Relaxed structures: Pm-3m HoTl(110) on P63/mmc Ru(0001)

5 cells of HoTl(110) on 16 of Ru(0001), with [1-10] along [11-20]; the film is strained by +2.3% and +0.2% in the plane and −0.9% along its normal. The learned potential PET-MAD placed the film on the substrate, for up to three pairs of terminations. DFT then relaxed up to 6 Å on each side of the interface, with the rest of the substrate held and the rest of the film rigid, and the same atoms of each slab alone.

The interface (25 Ho, 96 Ru and 25 Tl atoms), relaxed in r2SCAN+rVV10:
146
Lattice="5.3983 0 0 0 18.7004 0 0 0 38.4" pbc="T T F"
Ru 0.001 1.557 7.293
Ru 2.7 1.557 7.293
Ru 1.35 3.895 7.293
Ru 4.05 3.895 7.293
Ru 0.001 6.232 7.293
Ru 2.7 6.232 7.293
Ru 1.35 8.57 7.293
Ru 4.05 8.57 7.293
Ru 0.001 10.907 7.293
Ru 2.7 10.907 7.293
Ru 1.35 13.245 7.293
Ru 4.05 13.245 7.293
Ru 0.001 15.582 7.293
Ru 2.7 15.582 7.293
Ru 1.35 17.92 7.293
Ru 4.05 17.92 7.293
Ru 1.35 0.779 9.345
Ru 4.049 0.779 9.345
Ru 0 3.117 9.345
Ru 2.699 3.117 9.345
Ru 1.35 5.455 9.345
Ru 4.049 5.455 9.345
Ru 0 7.792 9.345
Ru 2.699 7.792 9.345
Ru 1.35 10.13 9.345
Ru 4.049 10.13 9.345
Ru 0 12.467 9.345
Ru 2.699 12.467 9.345
Ru 1.35 14.805 9.345
Ru 4.049 14.805 9.345
Ru 0 17.142 9.345
Ru 2.699 17.142 9.345
Ru 2.699 1.557 11.496
Ru 5.398 1.557 11.496
Ru 1.349 3.895 11.496
Ru 4.048 3.895 11.496
Ru 2.699 6.232 11.496
Ru 5.398 6.232 11.496
Ru 1.349 8.57 11.496
Ru 4.048 8.57 11.496
Ru 2.699 10.907 11.496
Ru 5.398 10.907 11.496
Ru 1.349 13.245 11.496
Ru 4.048 13.245 11.496
Ru 2.699 15.582 11.496
Ru 5.398 15.582 11.496
Ru 1.349 17.92 11.496
Ru 4.048 17.92 11.496
Ru 1.355 0.777 13.627
Ru 4.058 0.786 13.633
Ru 0.01 3.125 13.633
Ru 2.711 3.128 13.625
Ru 1.36 5.452 13.633
Ru 4.05 5.46 13.636
Ru 2.703 7.8 13.627
Ru 5.395 7.801 13.635
Ru 1.346 10.134 13.63
Ru 4.033 10.133 13.635
Ru 2.688 12.463 13.632
Ru 5.388 12.477 13.636
Ru 1.337 14.818 13.63
Ru 4.043 14.816 13.64
Ru 0.01 17.144 13.639
Ru 2.691 17.143 13.634
Ru 0.031 1.569 15.739
Ru 2.7 1.578 15.725
Ru 0.014 6.222 15.729
Ru 2.7 6.245 15.739
Ru 1.348 8.579 15.743
Ru 5.371 10.892 15.735
Ru 4.014 13.248 15.733
Ru 1.347 13.265 15.731
Ru 4.058 17.898 15.732
Ru 1.368 3.892 15.762
Ru 4.076 3.894 15.758
Ru 4.046 8.58 15.771
Ru 2.678 10.906 15.763
Ru 2.688 15.587 15.766
Ru 5.379 15.592 15.783
Ru 1.36 17.929 15.759
Ru 4.052 0.772 17.714
Ru 5.385 12.473 17.715
Ru 2.784 3.122 17.818
Ru 1.357 5.436 17.84
Ru 4.042 5.506 17.781
Ru 0.04 7.749 17.807
Ru 2.682 7.8 17.838
Ru 1.246 10.12 17.817
Ru 1.311 14.81 17.829
Ru 2.763 17.136 17.83
Ru 1.399 0.796 17.873
Ru 0.04 3.103 17.888
Ru 4.019 10.169 17.888
Ru 2.647 12.452 17.878
Ru 3.987 14.754 17.883
Ru 0.022 17.219 17.871
Ho 4.558 1.056 20.238
Ho 4.588 4.673 20.239
Ho 4.727 8.588 20.233
Ho 4.865 12.251 20.248
Ho 4.76 15.963 20.241
Tl 1.777 2.829 20.317
Tl 1.958 6.65 20.321
Tl 2.223 10.507 20.316
Tl 2.201 14.06 20.319
Tl 1.849 17.929 20.313
Ho 1.959 1.034 22.94
Ho 1.959 4.786 22.903
Ho 2.009 8.532 22.898
Ho 2.043 12.271 22.948
Ho 2.015 16.004 22.889
Tl 4.628 2.901 23.007
Tl 4.687 6.652 22.965
Tl 4.764 10.396 23.005
Tl 4.753 14.127 23.001
Tl 4.661 17.867 22.987
Ho 4.673 1.038 25.574
Tl 1.974 2.908 25.574
Ho 4.673 4.778 25.574
Tl 1.974 6.648 25.574
Ho 4.673 8.518 25.574
Tl 1.974 10.388 25.574
Ho 4.673 12.258 25.574
Tl 1.974 14.128 25.574
Ho 4.673 15.998 25.574
Tl 1.974 17.868 25.574
Ho 1.974 1.04 28.219
Tl 4.677 2.907 28.214
Ho 1.974 4.78 28.219
Tl 4.677 6.647 28.214
Ho 1.974 8.52 28.219
Tl 4.677 10.387 28.214
Ho 1.974 12.26 28.219
Tl 4.677 14.127 28.214
Ho 1.974 16 28.219
Tl 4.677 17.867 28.214
Ho 4.67 1.028 30.869
Ho 4.67 4.768 30.869
Ho 4.67 8.508 30.869
Ho 4.67 12.248 30.869
Ho 4.67 15.989 30.869
Tl 1.969 2.899 30.998
Tl 1.969 6.639 30.998
Tl 1.969 10.379 30.998
Tl 1.969 14.119 30.998
Tl 1.969 17.859 30.998

The strained slab of Pm-3m HoTl(110) alone (25 Ho and 25 Tl atoms), relaxed in r2SCAN+rVV10:
50
Lattice="5.3983 0 0 0 18.7004 0 0 0 24" pbc="T T F"
Tl 1.661 2.913 6.64
Tl 1.661 6.653 6.64
Tl 1.661 10.393 6.64
Tl 1.662 14.133 6.64
Tl 1.661 17.873 6.639
Ho 4.443 1.044 6.721
Ho 4.443 4.784 6.722
Ho 4.443 8.524 6.722
Ho 4.443 12.264 6.722
Ho 4.443 16.004 6.722
Tl 4.713 2.914 9.341
Tl 4.713 6.654 9.341
Tl 4.712 10.394 9.341
Tl 4.712 14.135 9.342
Tl 4.712 17.875 9.341
Ho 2.009 1.044 9.379
Ho 2.009 4.784 9.379
Ho 2.009 8.524 9.379
Ho 2.008 12.264 9.379
Ho 2.008 16.005 9.379
Ho 4.753 1.046 11.979
Tl 2.054 2.916 11.979
Ho 4.753 4.786 11.979
Tl 2.054 6.656 11.979
Ho 4.753 8.526 11.979
Tl 2.054 10.396 11.979
Ho 4.753 12.266 11.979
Tl 2.054 14.136 11.979
Ho 4.753 16.006 11.979
Tl 2.054 17.876 11.979
Ho 2.054 1.047 14.623
Tl 4.757 2.915 14.618
Ho 2.054 4.787 14.623
Tl 4.757 6.655 14.618
Ho 2.054 8.527 14.623
Tl 4.757 10.395 14.618
Ho 2.054 12.267 14.623
Tl 4.757 14.135 14.618
Ho 2.054 16.008 14.623
Tl 4.757 17.875 14.618
Ho 4.75 1.036 17.273
Ho 4.75 4.776 17.273
Ho 4.75 8.516 17.273
Ho 4.75 12.256 17.273
Ho 4.75 15.996 17.273
Tl 2.049 2.906 17.403
Tl 2.049 6.646 17.403
Tl 2.049 10.386 17.403
Tl 2.049 14.127 17.403
Tl 2.049 17.867 17.403
